Relaxed structures: Fm-3m LiCl(100) on Fm-3m SrO(100)

5 cells of LiCl(100) on 5 of SrO(100), with [03-1] along [01-3]; the film is strained by +1.3% and +1.3% in the plane and −0.7% along its normal. The learned potential PET-MAD placed the film on the substrate, for up to three pairs of terminations. DFT then relaxed up to 6 Å on each side of the interface, with the rest of the substrate held and the rest of the film rigid, and the same atoms of each slab alone.

The interface (40 Cl, 40 Li, 35 O and 35 Sr atoms), relaxed in r2SCAN+rVV10:
150
Lattice="3.6408 7.2816 0 -7.2816 3.6408 0 0 0 50.4" pbc="T T F"
Sr 0 0 7.049
Sr -3.641 3.641 7.049
Sr 0 3.641 7.049
Sr -3.641 7.282 7.049
Sr 0 7.282 7.049
O -1.821 1.816 7.12
O -5.462 5.457 7.12
O -1.822 5.457 7.12
O 1.819 5.457 7.12
O -1.822 9.098 7.12
O -0.001 0.001 9.6
Sr -1.82 1.822 9.599
O -3.642 3.642 9.6
O -0.001 3.642 9.6
Sr -5.461 5.463 9.599
Sr -1.82 5.463 9.599
Sr 1.821 5.463 9.599
O -3.642 7.283 9.6
O -0.001 7.283 9.6
Sr -1.82 9.104 9.599
Sr 0 0 12.18
O -1.82 1.82 12.18
Sr -3.641 3.641 12.18
Sr 0 3.641 12.18
O -5.461 5.461 12.18
O -1.82 5.461 12.18
O 1.82 5.461 12.18
Sr -3.641 7.282 12.18
Sr 0 7.282 12.18
O -1.82 9.102 12.18
O 0 0 14.755
Sr -1.82 1.82 14.755
O -3.641 3.641 14.755
O 0 3.641 14.755
Sr -5.461 5.461 14.755
Sr -1.82 5.461 14.755
Sr 1.82 5.461 14.755
O -3.641 7.282 14.755
O 0 7.282 14.755
Sr -1.82 9.102 14.755
Sr 0 0 17.329
O -1.82 1.82 17.329
Sr -3.641 3.641 17.329
Sr 0 3.641 17.329
O -5.461 5.461 17.329
O -1.82 5.461 17.329
O 1.82 5.461 17.329
Sr -3.641 7.282 17.329
Sr 0 7.282 17.329
O -1.82 9.102 17.329
Sr -1.816 1.823 19.891
O -3.664 3.619 19.941
O 0.001 3.639 19.887
Sr -5.464 5.466 19.892
Sr -1.816 5.456 19.89
Sr 1.816 5.457 19.891
O -3.619 7.302 19.941
O -0.02 7.304 19.938
Sr -1.82 9.1 19.916
O -3.619 10.899 19.943
O -1.798 1.814 22.34
O -1.824 5.436 22.335
O -5.452 5.483 22.344
O 1.796 5.467 22.34
Sr 0 3.638 22.442
Sr -0.03 0.02 22.458
Sr -3.619 3.672 22.457
Sr -3.661 7.25 22.46
Sr 0.032 7.258 22.46
O -1.821 9.096 22.721
Li -1.821 9.093 24.595
Cl -0.007 3.561 25.59
Cl -5.022 4.245 25.555
Cl -2.271 6.512 25.563
Cl 0.681 8.576 25.555
Cl -4.329 9.466 25.559
Li -0.546 1.044 25.831
Li -2.518 4.094 25.831
Li 0.524 6.082 25.816
Li -4.763 6.667 25.816
Li -5.106 4.18 28.105
Li -2.187 6.584 28.093
Li 0.611 8.658 28.102
Li -4.266 9.379 28.096
Cl -0.369 1.025 28.181
Li -0.003 3.561 28.203
Cl -2.541 3.92 28.182
Cl 0.358 6.094 28.177
Cl -4.754 6.834 28.177
Cl -1.826 9.022 28.229
Li -0.37 1.009 30.69
Cl -0.006 3.558 30.69
Li -2.554 3.922 30.69
Cl -5.103 4.286 30.69
Li 0.358 6.106 30.69
Cl -2.19 6.471 30.69
Li -4.739 6.835 30.69
Cl 0.722 8.655 30.69
Li -1.826 9.019 30.69
Cl -4.375 9.383 30.69
Cl -0.37 1.009 33.214
Li -0.006 3.558 33.214
Cl -2.554 3.922 33.214
Li -5.103 4.286 33.214
Cl 0.358 6.106 33.214
Li -2.19 6.471 33.214
Cl -4.739 6.835 33.214
Li 0.722 8.655 33.214
Cl -1.826 9.019 33.214
Li -4.375 9.383 33.214
Li -0.37 1.009 35.739
Cl -0.006 3.558 35.739
Li -2.554 3.922 35.739
Cl -5.103 4.286 35.739
Li 0.358 6.106 35.739
Cl -2.19 6.471 35.739
Li -4.739 6.835 35.739
Cl 0.722 8.655 35.739
Li -1.826 9.019 35.739
Cl -4.375 9.383 35.739
Cl -0.37 1.009 38.264
Li -0.006 3.558 38.264
Cl -2.554 3.922 38.264
Li -5.103 4.286 38.264
Cl 0.358 6.106 38.264
Li -2.19 6.471 38.264
Cl -4.739 6.835 38.264
Li 0.722 8.655 38.264
Cl -1.826 9.019 38.264
Li -4.375 9.383 38.264
Li -0.359 1.016 40.825
Cl -0.007 3.556 40.76
Li -2.543 3.929 40.825
Cl -5.104 4.284 40.76
Li 0.37 6.113 40.825
Cl -2.191 6.468 40.76
Li -4.728 6.841 40.825
Cl 0.721 8.653 40.76
Li -1.815 9.026 40.825
Cl -4.376 9.381 40.76
Li -0.002 3.562 43.173
Li -5.099 4.29 43.173
Li -2.187 6.474 43.173
Li 0.726 8.659 43.173
Li -4.371 9.387 43.173
Cl -0.367 1.008 43.347
Cl -2.552 3.921 43.347
Cl 0.361 6.105 43.347
Cl -4.737 6.833 43.347
Cl -1.824 9.018 43.347

The strained slab of Fm-3m LiCl(100) alone (40 Cl and 40 Li atoms), relaxed in r2SCAN+rVV10:
80
Lattice="3.6408 7.2816 0 -7.2816 3.6408 0 0 0 32" pbc="T T F"
Cl -0.002 3.55 7.126
Cl -5.106 4.28 7.131
Cl -2.191 6.458 7.128
Cl 0.724 8.652 7.133
Cl -4.374 9.371 7.134
Li -0.384 1.011 7.313
Li -2.565 3.938 7.311
Li 0.368 6.11 7.315
Li -4.763 6.828 7.311
Li -1.837 9.018 7.316
Li -0.009 3.556 9.641
Li -5.106 4.284 9.647
Li -2.195 6.465 9.639
Li 0.721 8.654 9.644
Li -4.376 9.376 9.649
Cl -0.369 1.003 9.717
Cl -2.554 3.915 9.716
Cl 0.359 6.1 9.716
Cl -4.74 6.827 9.716
Cl -1.827 9.011 9.717
Li -0.37 1.003 12.217
Cl -0.006 3.552 12.217
Li -2.554 3.916 12.217
Cl -5.103 4.28 12.217
Li 0.358 6.101 12.217
Cl -2.19 6.465 12.217
Li -4.739 6.829 12.217
Cl 0.722 8.649 12.217
Li -1.826 9.013 12.217
Cl -4.375 9.377 12.217
Cl -0.37 1.003 14.741
Li -0.006 3.552 14.741
Cl -2.554 3.916 14.741
Li -5.103 4.28 14.741
Cl 0.358 6.101 14.741
Li -2.19 6.465 14.741
Cl -4.739 6.829 14.741
Li 0.722 8.649 14.741
Cl -1.826 9.013 14.741
Li -4.375 9.377 14.741
Li -0.37 1.003 17.266
Cl -0.006 3.552 17.266
Li -2.554 3.916 17.266
Cl -5.103 4.28 17.266
Li 0.358 6.101 17.266
Cl -2.19 6.465 17.266
Li -4.739 6.829 17.266
Cl 0.722 8.649 17.266
Li -1.826 9.013 17.266
Cl -4.375 9.377 17.266
Cl -0.37 1.003 19.791
Li -0.006 3.552 19.791
Cl -2.554 3.916 19.791
Li -5.103 4.28 19.791
Cl 0.358 6.101 19.791
Li -2.19 6.465 19.791
Cl -4.739 6.829 19.791
Li 0.722 8.649 19.791
Cl -1.826 9.013 19.791
Li -4.375 9.377 19.791
Cl -0.007 3.55 22.287
Cl -5.104 4.278 22.287
Cl -2.191 6.462 22.287
Cl 0.721 8.647 22.287
Cl -4.376 9.375 22.287
Li -0.359 1.01 22.352
Li -2.543 3.923 22.352
Li 0.37 6.107 22.352
Li -4.727 6.835 22.352
Li -1.815 9.02 22.352
Li -0.002 3.556 24.7
Li -5.099 4.284 24.7
Li -2.187 6.469 24.7
Li 0.726 8.653 24.7
Li -4.371 9.381 24.7
Cl -0.367 1.002 24.874
Cl -2.552 3.915 24.874
Cl 0.361 6.099 24.874
Cl -4.737 6.827 24.874
Cl -1.824 9.012 24.874
